Relaxed structures: I41/amd BaCu2O2(112) on Fd-3m Si(111)

1 cell of BaCu2O2(112) on 4 of Si(111), with [11-1] along [1-21]; the film is strained by +3.5% and −4.6% in the plane and +0.5% along its normal. The learned potential PET-MAD placed the film on the substrate, for up to three pairs of terminations. DFT then relaxed up to 6 Å on each side of the interface, with the rest of the substrate held and the rest of the film rigid, and the same atoms of each slab alone.

The interface (12 Ba, 24 Cu, 4 H, 24 O and 64 Si atoms), relaxed in r2SCAN+rVV10:
128
Lattice="0 6.6516 0 -7.6806 0 0 0 0 57.6" pbc="T T F"
H -7.669 0.006 6.691
H -3.829 0.006 6.691
H -5.749 3.332 6.691
H -1.909 3.332 6.691
Si -7.672 0.004 8.185
Si -3.832 0.004 8.185
Si -5.752 3.33 8.185
Si -1.912 3.33 8.185
Si -5.753 1.111 8.941
Si -1.913 1.111 8.941
Si -7.673 4.437 8.941
Si -3.833 4.437 8.941
Si -5.751 1.112 11.29
Si -1.911 1.112 11.29
Si -7.671 4.438 11.29
Si -3.831 4.438 11.29
Si -7.671 2.22 12.069
Si -3.831 2.22 12.069
Si -5.751 5.546 12.069
Si -1.911 5.546 12.069
Si -3.84 2.217 14.416
Si 0 2.217 14.416
Si -5.76 5.543 14.416
Si -1.92 5.543 14.416
Si -3.84 0 15.2
Si 0 0 15.2
Si -5.76 3.326 15.2
Si -1.92 3.326 15.2
Si -3.84 0 17.552
Si 0 0 17.552
Si -5.76 3.326 17.552
Si -1.92 3.326 17.552
Si -5.76 1.109 18.336
Si -1.92 1.109 18.336
Si -3.84 4.434 18.336
Si 0 4.434 18.336
Si -5.76 1.109 20.688
Si -1.92 1.109 20.688
Si -3.84 4.434 20.688
Si 0 4.434 20.688
Si -3.84 2.217 21.471
Si 0 2.217 21.471
Si -5.76 5.543 21.471
Si -1.92 5.543 21.471
Si -3.84 2.217 23.823
Si 0 2.217 23.823
Si -5.76 5.543 23.823
Si -1.92 5.543 23.823
Si -3.84 0 24.607
Si 0 0 24.607
Si -5.76 3.326 24.607
Si -1.92 3.326 24.607
Si -5.772 3.346 26.946
Si -3.826 0.006 26.984
Si -1.925 3.316 26.967
Si -0.031 6.629 26.953
Si -5.796 1.119 27.654
Si -1.899 1.116 27.814
Si -3.846 4.431 27.752
Si -0.013 4.417 27.77
Si -5.811 1.131 29.975
Si -3.779 4.435 30.107
Si -0.04 4.404 30.131
Si -1.836 1.041 30.197
Si -5.781 5.558 30.748
Si -3.85 2.145 30.78
Si -7.644 2.267 31.146
Si -1.89 5.48 31.106
O -4.067 2.008 32.432
O -5.759 5.782 32.425
Cu -5.99 1.198 32.511
Cu -7.237 2.938 33.44
Ba -2.195 0.859 33.721
Ba -4.104 4.239 33.673
Cu -7.083 5.831 33.696
Cu -5.254 1.371 35.135
O -6.219 2.936 35.076
Cu -1.272 4.497 35.215
O -0.386 6.08 35.212
O -2.229 2.953 35.278
O -4.266 6.476 35.287
Cu -3.277 0.054 36.808
Ba -0.294 1.59 36.79
Cu -3.207 3.207 36.799
Ba -6.082 4.924 36.789
O -2.221 0.186 38.294
O -4.146 3.478 38.337
O -6.123 0.385 38.384
Cu -5.134 1.931 38.358
O -0.366 3.681 38.418
Cu -1.299 5.256 38.351
Cu -7.058 0.627 39.937
Ba -2.26 2.285 39.943
Cu -7.057 3.958 39.935
Ba -4.166 5.62 39.927
O -6.061 4.231 41.45
O -0.306 0.87 41.493
Cu -5.139 2.649 41.507
O -2.283 4.429 41.54
Cu -1.294 5.975 41.514
O -4.206 1.073 41.574
Cu -3.216 1.351 43.091
Ba -0.326 3.013 43.083
Cu -3.217 4.672 43.093
Ba -6.1 6.33 43.099
O -2.221 1.623 44.606
O -4.146 4.915 44.649
Cu -1.299 0.042 44.663
O -6.123 1.822 44.696
Cu -5.134 3.368 44.67
O -0.366 5.118 44.73
Cu -7.031 2.112 46.243
Ba -4.223 0.331 46.259
Ba -2.268 3.66 46.302
Cu -7.14 5.404 46.305
Cu -1.091 0.559 47.353
O -0.328 2.248 47.76
O -4.387 2.461 47.783
Cu -5.338 4.017 47.794
O -2.303 5.803 47.789
O -6.174 5.638 47.853
Cu -2.663 0.385 49.153
Ba -6.285 1.008 49.433
Cu -3.499 2.644 49.362
Ba -0.792 4.503 49.72
O -0.471 0.052 50.729
O -2.512 2.967 50.815
Cu -1.589 1.428 50.904

The strained slab of I41/amd BaCu2O2(112) alone (12 Ba, 24 Cu and 24 O atoms), relaxed in r2SCAN+rVV10:
60
Lattice="0 6.6516 0 -7.6806 0 0 0 0 32" pbc="T T F"
Cu -5.473 0.506 6.632
O -6.383 5.614 6.692
O -4.367 1.889 6.818
Ba -4.633 4.102 7.829
Ba -2.484 0.966 8.119
Cu -7.347 5.977 8.14
Cu -6.478 1.562 8.399
O -2.408 3.022 9.627
O -6.143 2.815 9.74
Cu -1.537 4.62 9.696
O -0.575 6.167 9.704
O -4.212 6.336 9.781
Cu -4.937 1.393 10.2
Cu -3.317 3.229 11.213
Ba -6.148 4.959 11.227
Ba -0.403 1.641 11.261
Cu -3.191 6.492 11.271
O -2.24 0.173 12.782
Cu -5.153 1.917 12.846
O -4.165 3.464 12.826
Cu -1.318 5.243 12.839
O -6.143 0.372 12.872
O -0.385 3.667 12.906
Cu -7.077 0.614 14.426
Ba -2.279 2.272 14.431
Cu -7.076 3.945 14.423
Ba -4.185 5.607 14.415
O -6.08 4.217 15.938
O -0.325 0.857 15.982
Cu -5.158 2.636 15.995
O -2.302 4.416 16.028
Cu -1.312 5.962 16.002
O -4.225 1.06 16.062
Cu -3.235 1.338 17.579
Ba -0.345 3 17.571
Cu -3.237 4.658 17.582
Ba -6.119 6.316 17.587
O -2.24 1.61 19.094
O -4.165 4.901 19.138
Cu -1.318 0.028 19.151
O -6.143 1.809 19.184
Cu -5.153 3.355 19.158
O -0.385 5.105 19.218
Ba -4.242 0.318 20.748
Cu -7.05 2.099 20.731
Ba -2.287 3.647 20.79
Cu -7.159 5.391 20.793
Cu -1.111 0.545 21.842
O -0.347 2.235 22.249
O -4.406 2.447 22.271
Cu -5.357 4.004 22.282
O -6.192 5.625 22.341
O -2.322 5.789 22.278
Cu -2.682 0.371 23.641
Ba -6.304 0.994 23.922
Cu -3.518 2.631 23.851
Ba -0.811 4.489 24.209
O -0.49 0.039 25.217
O -2.531 2.954 25.304
Cu -1.608 1.414 25.393
